Relaxed surfaces of CdSb2O6 (P321)

Miller indices refer to the conventional cell with roughly a = 9.0 Å, c = 4.8 Å. A slab's termination, or an adsorbate's site, needn't be the most stable one. Unless it was free, the lattice is the bulk crystal's, which may come from another functional.

A (0001) slab (9 Cd, 54 O and 18 Sb atoms), relaxed in r2SCAN with the first 36 atoms held:
81
Lattice="8.922 0 0 -4.461 7.7267 0 0 0 28.7793" pbc="T T F"
O 1.404 0.79 11.859
O 7.536 0.821 11.859
O 4.443 6.116 11.859
O 4.139 0.938 12.055
O 6.04 3.115 12.055
O -0.056 3.453 12.086
O 3.204 3.673 12.055
O -1.443 6.048 12.086
O 1.499 5.952 12.086
Sb 2.703 0 13.131
Sb -1.352 2.341 13.131
Sb 4.461 2.576 13.113
Sb 0 5.151 13.149
Sb 3.109 5.386 13.131
O 3.018 1.678 14.176
O 5.96 1.775 14.176
O -1.257 4.054 14.207
O 4.405 4.274 14.176
O 1.579 4.611 14.207
O -0.322 6.789 14.207
O -0.018 1.611 14.403
O -3.057 6.937 14.403
O 3.075 6.905 14.403
Sb 0 0 15.564
Cd 5.618 0 15.564
Cd 1.652 2.861 15.564
Cd -2.809 4.866 15.564
O 1.404 0.79 16.724
O 7.536 0.821 16.724
O 4.443 6.116 16.724
O 4.139 0.938 16.921
O 6.04 3.115 16.921
O 3.204 3.673 16.921
O -0.056 3.453 16.951
O -1.443 6.048 16.951
O 1.499 5.952 16.951
O 3.896 0.973 7.057
O 6.132 2.887 7.057
O 3.356 3.867 7.057
O -0.083 3.383 7.267
O 1.572 5.963 7.267
O -1.489 6.107 7.267
Sb 4.461 2.576 8.041
Sb 0 5.151 8.143
Sb -1.427 2.536 8.414
Sb 2.978 5.223 8.414
Sb -1.551 7.695 8.414
O 3.052 1.728 9.308
O 5.899 1.779 9.308
O 4.431 4.219 9.308
O -1.299 4.2 9.384
O 1.473 4.501 9.384
O -0.174 6.752 9.384
O -0.062 1.58 9.466
O 3.124 6.883 9.466
O -3.062 6.99 9.466
Sb 0 0 10.697
Cd 5.657 0.038 10.761
Cd 1.666 2.809 10.761
Cd 6.06 4.88 10.761
Sb 2.694 0.018 18.014
Sb 7.559 2.324 18.014
Sb 4.461 2.576 17.988
Sb 0 5.151 18.007
Sb 3.13 5.385 18.014
O 3.062 1.681 19.063
O 5.935 1.811 19.063
O -1.251 4.076 19.122
O 4.386 4.235 19.063
O 1.557 4.605 19.122
O -0.305 6.772 19.122
O -0.113 1.579 19.235
O 3.15 6.84 19.235
O -3.037 7.035 19.235
Cd 1.497 2.806 20.287
Cd -2.78 5.027 20.287
Cd 1.282 7.621 20.287
Sb 0 0 20.661
O 7.278 0.427 21.554
O 1.191 1.211 21.554
O 4.914 6.09 21.554

A (30-32) slab (18 Cd, 108 O and 36 Sb atoms), relaxed in r2SCAN with the first 62 atoms held:
162
Lattice="8.922 0 0 0 21.2567 0 0 0 25.8416" pbc="T T F"
O 5.96 3.004 10.727
O 3.018 3.074 10.661
O 8.866 10.145 10.675
O 6.04 9.878 10.884
O 1.579 12.443 11.421
O 4.405 12.176 11.63
O 7.479 19.247 11.644
O 1.499 19.317 11.578
O 4.139 5.068 11.694
O 1.404 5.311 11.735
O 7.536 5.288 11.757
O 7.665 12.037 11.804
Cd 6.113 21.06 11.84
Sb 7.57 3.309 11.875
O 4.443 19.355 11.855
Sb 4.461 3.151 12.049
Sb 0 6.682 12.037
Cd 5.618 6.682 12.037
Sb 4.461 10.212 12.024
Sb 7.164 17.31 12.037
Sb 7.57 10.054 12.198
Cd 6.113 13.56 12.233
O 4.443 15.265 12.218
O 7.665 1.326 12.269
O 1.404 8.053 12.338
O 7.536 8.075 12.316
O 4.405 1.187 12.443
O 4.139 8.295 12.379
O 7.479 15.372 12.429
O 1.499 15.302 12.496
O 1.579 0.92 12.652
O 6.04 3.485 13.189
O 5.96 10.359 13.346
O 8.866 3.218 13.398
O 3.018 10.289 13.412
O 8.6 17.367 13.463
O 3.075 17.587 13.525
O 5.865 17.609 13.504
O 3.204 3.079 13.572
O 8.904 10.397 13.624
Cd 1.652 12.102 13.609
Sb 3.109 15.608 13.644
Sb 0 1.254 13.792
Sb 2.703 8.352 13.805
Sb 0 15.45 13.818
Cd 1.157 18.98 13.805
Sb 4.461 18.98 13.805
Sb 3.109 1.096 13.966
Cd 1.652 4.602 14.001
O 8.904 6.307 13.986
O 3.204 13.624 14.038
O 3.075 20.374 14.085
O 5.865 20.351 14.106
O 8.6 20.594 14.147
O 3.018 6.415 14.198
O 8.866 13.486 14.212
O 5.96 6.344 14.264
O 6.04 13.219 14.421
O 1.579 15.784 14.958
O 1.499 1.402 15.115
O 7.479 1.331 15.181
O 4.405 15.517 15.167
O 6.701 14.118 6.988
O 6.147 6.702 7.342
O 6.253 21.127 7.253
O 3.921 1.478 7.897
O 8.755 8.213 7.868
O 0.593 1.515 8.142
O 4.184 8.674 8.06
O 7.194 2.309 8.24
O 7.808 4.898 8.266
O 4.829 16.174 8.427
Sb 7.682 0.316 8.532
Cd 5.193 3.116 8.533
Cd 6.214 17.779 8.488
Sb 4.647 21.139 8.537
Sb 8.866 3.327 8.609
Sb 4.649 6.938 8.584
Sb 7.721 6.854 8.578
Sb 6.492 13.428 8.636
O 1.569 4.392 8.727
O 7.747 19.412 8.654
O 4.205 5.008 8.785
Cd 5.488 10.241 8.76
O 4.644 12.299 8.767
O 4.457 19.21 8.765
O 7.321 11.674 8.936
O 1.547 11.877 8.948
O 1.599 18.994 9.073
Cd 1.529 8.803 9.718
O 8.423 13.876 9.663
O 6.101 0.338 9.751
O 2.976 6.923 9.758
O 6.14 7.071 9.854
O 2.987 14.351 9.929
O 3.31 21.032 10.021
O 0.062 6.953 10.112
Sb 3.115 12.335 10.081
O 8.816 21.185 10.097
Sb -0.001 12.064 10.203
O 5.831 14.329 10.199
Sb 4.428 15.743 10.239
Sb 0.03 19.162 10.228
Sb 2.684 5.022 10.254
Cd 0.997 15.415 10.318
Cd 1.72 1.213 10.423
O 3.282 10.271 10.383
Sb 3.092 19.048 10.381
O 8.9 2.994 10.499
O 2.997 17.092 10.5
O 8.572 17.221 10.501
O 5.838 17.122 10.668
O 1.377 8.54 15.174
O 4.439 1.411 15.343
O 4.111 8.441 15.341
O 7.458 8.57 15.341
Cd 6.181 3.192 15.419
Sb 7.553 6.614 15.461
Cd 5.458 10.247 15.524
O 7.743 15.391 15.459
Sb 4.491 6.5 15.614
Sb 8.889 9.919 15.602
O 1.37 11.333 15.642
Sb 4.46 13.598 15.638
Sb 7.145 20.64 15.587
O 4.355 4.477 15.745
O 4.523 18.709 15.73
O 7.771 4.63 15.82
Sb 7.576 13.327 15.761
O 7.448 11.311 15.912
O 1.679 18.591 15.988
O 1.64 4.068 16.09
Cd 5.99 16.859 16.123
O 7.437 18.739 16.083
O 3.962 11.786 16.178
O 6.06 6.668 16.768
O 6.008 13.785 16.894
O 2.86 13.988 16.906
O 6.03 0.013 17.115
O 8.918 6.452 17.076
O 0.183 13.362 17.075
Cd 1.027 15.421 17.082
O 8.666 20.654 17.056
Sb 4.405 1.078 17.233
O 3.286 6.25 17.188
Sb 2.031 12.234 17.206
Cd 0.732 1.289 17.309
Sb 3.221 4.089 17.309
Sb 0.186 4.523 17.305
Sb 0.188 18.724 17.257
Sb 3.26 18.808 17.263
Cd 1.753 7.883 17.354
O 0.368 9.488 17.414
O 2.733 2.096 17.601
O 3.347 20.764 17.575
O 5.054 2.891 17.7
O 8.645 16.988 17.782
O 8.382 2.927 17.945
O 4.294 17.449 17.974
O 1.686 18.96 18.499
O 1.792 4.535 18.589
O 2.24 11.544 18.854

A (10-11) slab (9 Cd, 54 O and 18 Sb atoms), relaxed in r2SCAN with the first 33 atoms held:
81
Lattice="8.922 0 0 4.461 9.1309 0 0 0 26.68" pbc="T T F"
Sb 2.703 3.889 11.246
O 3.018 5.866 11.236
O 5.96 5.947 11.184
O 5.96 1.83 11.307
O 3.018 1.912 11.256
O 8.904 5.93 11.464
Cd 10.574 7.606 11.78
Sb 7.57 1.908 12.493
O 12.126 9.016 12.495
Sb 4.461 1.719 12.633
O 8.866 8.846 12.639
O 4.139 3.668 12.656
O 10.326 3.898 12.743
O 7.536 3.872 12.76
O 6.04 8.544 12.792
Cd 5.618 5.185 13.304
Sb 8.922 5.185 13.304
O 6.04 1.825 13.816
O 7.536 6.498 13.848
O 10.326 6.472 13.865
O 8.866 1.524 13.97
O 4.139 6.702 13.953
Sb 4.461 8.651 13.975
O 3.204 1.354 14.113
Sb 7.57 8.462 14.115
Cd 1.652 2.764 14.829
O 8.904 4.44 15.145
O 5.96 8.54 15.301
O 5.96 4.423 15.424
O 3.018 4.504 15.373
Sb 11.625 6.481 15.363
O 11.94 8.458 15.353
O 8.904 8.522 15.581
O 10.681 8.509 7.331
O 9.37 3.475 7.42
Cd 10.656 5.094 7.926
O 3.92 0.958 8.304
O 3.286 6.602 8.342
O 8.914 6.438 8.45
O 0.501 0.724 8.515
O 7.153 1.635 8.582
Sb 9.099 8.396 8.589
O 6.047 6.147 8.661
Sb 12.14 8.794 8.652
Sb 8.803 2.662 9.036
Cd 5.29 2.472 9.166
O 4.094 4.141 9.747
O 7.537 4.052 9.662
O 10.364 3.748 9.808
Sb 4.49 6.104 9.833
Sb 7.546 5.971 9.942
O 10.554 8.578 9.87
O 7.738 7.977 10.021
O 4.275 8.034 10.183
Cd 1.615 0.22 10.576
O 8.797 1.862 10.956
Cd 6.149 1.133 15.765
O 4.303 2.307 16.726
Sb 7.583 4.487 16.689
O 7.589 2.476 16.791
Sb 4.495 4.324 16.776
O 10.349 6.497 16.842
O 1.356 2 16.87
O 4.095 6.259 16.852
O 7.596 6.486 17.141
Cd 5.687 7.698 17.35
Sb 9.002 7.847 17.419
O 5.901 0.159 17.692
O 8.69 0.065 17.963
Sb 2.876 1.935 18.018
O 6.033 4.474 17.959
O 7.571 9.12 18.088
O 8.874 4.088 18.243
Sb 8.794 2.056 18.288
O 3.226 3.89 18.34
Cd 10.771 5.513 18.923
Sb 11.58 8.699 19.077
O 9.674 7.459 19.232
O 1.515 1.952 19.434
O 7.458 1.419 19.695
O 12.295 7.118 19.738

A (11-21) slab (12 Cd, 72 O and 24 Sb atoms), relaxed in r2SCAN with the first 42 atoms held:
108
Lattice="10.1624 0 0 -1.5872 10.0376 0 0 0 27.3509" pbc="T T F"
O -1.189 7.772 11.442
O 6.822 0.886 11.522
O 2.886 4.594 11.527
Sb 2.307 2.701 11.624
Sb 8.197 5.99 11.923
Sb 4.637 9.032 11.923
O 1.875 0.751 11.955
O 3.997 7.159 12.046
Cd 8.438 9.877 12.129
O 7.973 4.017 12.173
Cd 6.109 2.746 12.493
Cd 1.758 6.463 12.493
O 3.945 2.035 12.562
O -0.19 5.432 12.72
O 6.417 8.775 12.758
Sb 3.485 0.115 12.908
Sb -0.414 3.481 12.932
O 5.198 4.869 13.095
O 9.191 1.595 13.318
O 1.479 3.175 13.409
O 1.109 8.397 13.357
O 3.723 9.673 13.585
O 7.665 6.492 13.766
O -1.386 9.009 14.326
O 2.722 5.77 14.438
O 6.695 2.182 14.554
Sb 6.988 8.18 14.564
O 2.727 0.46 14.73
O 9.151 3.613 14.81
O 5.215 7.321 14.815
Sb 4.637 5.427 14.912
Sb 8.553 1.72 15.212
O 4.205 3.478 15.243
Sb 0.363 8.717 15.212
O 6.326 9.886 15.335
Cd 2.192 2.566 15.417
O 0.14 6.743 15.461
Cd 8.438 5.473 15.781
Cd 4.087 9.189 15.781
O 6.275 4.761 15.85
O 0.171 1.464 16.046
O 2.139 8.159 16.008
O 3.021 0.972 7.269
O 4.274 3.55 7.7
O 8.343 0.349 7.873
O 3.004 7.862 7.884
O 6.65 5.009 8.049
O 0.415 6.629 8.003
Sb 2.609 2.593 8.08
O 0.608 1.939 8.155
O 1.744 4.385 8.311
Sb -0.014 0.103 8.573
O 8.127 8.14 8.584
Sb 5.912 3.434 8.741
Sb 2.282 6.333 8.68
O 5.695 1.388 8.786
Cd 6.135 7.014 8.828
Cd 2.406 9.766 8.891
Cd -0.485 3.779 9.168
O 7.72 2.742 9.316
O 0.058 9.353 9.283
O 4.081 5.963 9.476
Sb 7.386 0.783 9.609
Sb -0.45 7.399 9.579
O 2.97 2.162 9.894
O 8.913 5.657 10.039
O 5.296 8.907 9.965
O 9.294 0.588 10.231
O 1.382 6.955 10.322
O 5.359 3.76 10.565
O 6.445 6.285 11.021
O 0.418 3.092 11.107
O 2.803 9.514 11.203
Sb 4.654 5.458 11.323
Sb 5.826 2.877 16.196
Sb 1.907 6.196 16.245
O 7.47 7.574 16.413
O 5.05 1.09 16.559
O 1.344 4.332 16.597
O 3.815 5.897 16.703
O 7.613 2.352 16.877
O -0.23 9.194 16.977
O 2.511 1.726 17.553
O 9.055 4.824 17.748
O 5.041 8.543 17.679
Sb 0.71 0.807 17.931
O 5.028 3.161 18.034
O 9.045 0.028 18.128
O 1.333 6.364 18.117
Sb 4.245 1.364 18.312
Sb 6.929 8.148 18.288
Sb 0.798 4.403 18.587
O 2.451 9.488 18.638
O 0.038 2.522 18.687
O 6.387 6.201 18.679
Cd 4.154 5.437 18.934
Cd 0.567 8.167 19.037
Cd 7.948 2.024 19.106
O 8.542 7.387 19.181
O 2.5 4.082 19.342
Sb 8.131 5.416 19.34
Sb 4.228 8.908 19.426
O 1.408 0.083 19.533
O 5.861 0.913 19.494
O 7.3 3.882 20.03
O 3.455 7.33 20.034
O 6.073 8.745 20.015
O -0.229 5.145 20.118

A (10-12) slab (15 Cd, 90 O and 30 Sb atoms), relaxed in r2SCAN with the first 63 atoms held:
135
Lattice="8.922 0 0 0 16.2012 0 0 0 28.0651" pbc="T T F"
O 6.04 6.301 11.46
O 7.479 12.937 11.594
O 1.499 13.029 11.565
Sb 3.109 8.79 11.804
O 4.443 12.942 11.831
Sb 0 8.571 11.891
Cd 1.652 0.193 11.96
O 1.404 4.024 11.971
O 7.536 4.054 11.961
O 4.139 4.225 12.114
O 8.6 10.451 12.409
Sb 4.461 6.104 12.631
O 3.075 10.622 12.561
O 5.865 10.651 12.552
Cd 6.113 14.482 12.562
O 8.904 1.734 12.692
Sb 7.57 5.886 12.718
O 3.018 1.738 12.929
O 5.96 1.646 12.958
O 4.405 8.043 13.134
O 1.579 8.374 13.063
O 7.665 7.842 13.23
Sb 2.703 3.653 13.421
Cd 1.157 11.753 13.421
Sb 4.461 11.753 13.421
O 7.665 15.664 13.613
O 4.405 15.464 13.708
O 1.579 15.133 13.78
O 3.018 5.567 13.914
O 5.96 5.659 13.885
Sb 7.57 1.42 14.124
Sb 4.461 1.201 14.212
O 8.904 5.572 14.151
Cd 6.113 9.024 14.281
O 3.075 12.885 14.282
O 5.865 12.855 14.291
O 8.6 13.056 14.434
O 4.139 3.081 14.729
O 1.404 3.281 14.872
O 7.536 3.251 14.882
Cd 1.652 7.112 14.883
O 4.443 10.565 15.012
Sb 3.109 14.717 15.039
Sb 0 14.935 14.951
O 7.479 10.569 15.249
O 1.499 10.477 15.278
O 6.04 1.004 15.383
O 8.866 0.673 15.455
O 3.204 0.472 15.55
Sb 0 4.383 15.742
Cd 5.618 4.383 15.742
Sb 7.164 12.484 15.742
O 3.204 8.294 15.933
O 8.866 8.094 16.029
O 6.04 7.762 16.101
O 7.479 14.398 16.234
O 1.499 14.49 16.205
Sb 3.109 10.251 16.445
Sb 0 10.033 16.532
O 4.443 14.403 16.472
Cd 1.652 1.654 16.601
O 1.404 5.485 16.611
O 7.536 5.515 16.602
O 5.09 11.64 7.235
O 2.891 9.689 7.822
O 5.667 8.88 8.09
Cd 6.235 13.109 8.182
O 6.254 0.282 8.48
Sb 4.531 10.362 8.565
Cd 1.364 10.544 8.932
O 4.456 14.244 9.015
O 7.803 14.414 8.977
O 1.602 13.832 9.175
O 0.371 4.123 9.555
O 3.239 11.64 9.597
O 5.92 11.378 9.72
O 8.621 11.633 9.718
Sb 4.662 16.079 9.658
Sb 7.712 0.179 9.834
O 3.965 1.6 9.819
Cd 5.939 7.729 9.797
O 0.563 1.234 10.012
O 7.201 2.084 10.289
Sb 0.046 13.515 10.313
Cd 1.634 5.589 10.353
O 4.33 9.176 10.399
Sb 3.119 13.391 10.373
O 1.48 8.954 10.628
O 7.524 9.112 10.601
O 3.298 15.312 10.946
O 6.107 15.892 10.948
Sb 8.854 2.94 10.977
Cd 5.343 2.776 11.059
Sb 7.174 11.038 11.104
O 3.216 6.778 11.24
O 8.749 15.284 11.151
O 8.838 6.646 11.375
O 4.247 5.735 16.691
Cd 5.997 15.959 17.048
O 8.552 11.892 17.104
O 5.891 12.13 17.173
Sb 7.478 7.376 17.279
Sb 4.445 7.635 17.358
O 3.127 12.063 17.4
O 8.839 3.238 17.477
O 5.888 3.035 17.631
O 3.012 3.168 17.574
O 1.584 9.896 17.693
O 4.468 9.562 17.803
Sb 2.885 5.11 17.906
O 7.728 9.255 17.972
Cd 1.237 13.115 17.978
Sb 4.528 13.256 18.091
O 7.545 0.64 18.317
O 4.295 0.769 18.304
O 1.362 0.372 18.373
O 2.958 6.967 18.512
O 5.99 7.147 18.561
Sb 7.477 2.52 18.732
O 5.884 14.565 18.73
O 8.677 14.344 18.947
Sb 4.412 2.676 19.048
Cd 6.318 10.622 18.95
O 3.112 14.335 19.026
Sb 2.887 0.038 19.498
O 3.88 4.525 19.494
O 5.185 12.395 19.735
Sb 8.807 16.171 19.759
Sb 7.091 13.616 19.913
O 8.721 1.926 20.147
O 6.073 2.63 20.104
O 7.803 11.919 20.163
O 3.274 1.747 20.378
O 1.503 15.785 20.817
O 7.449 15.244 20.96
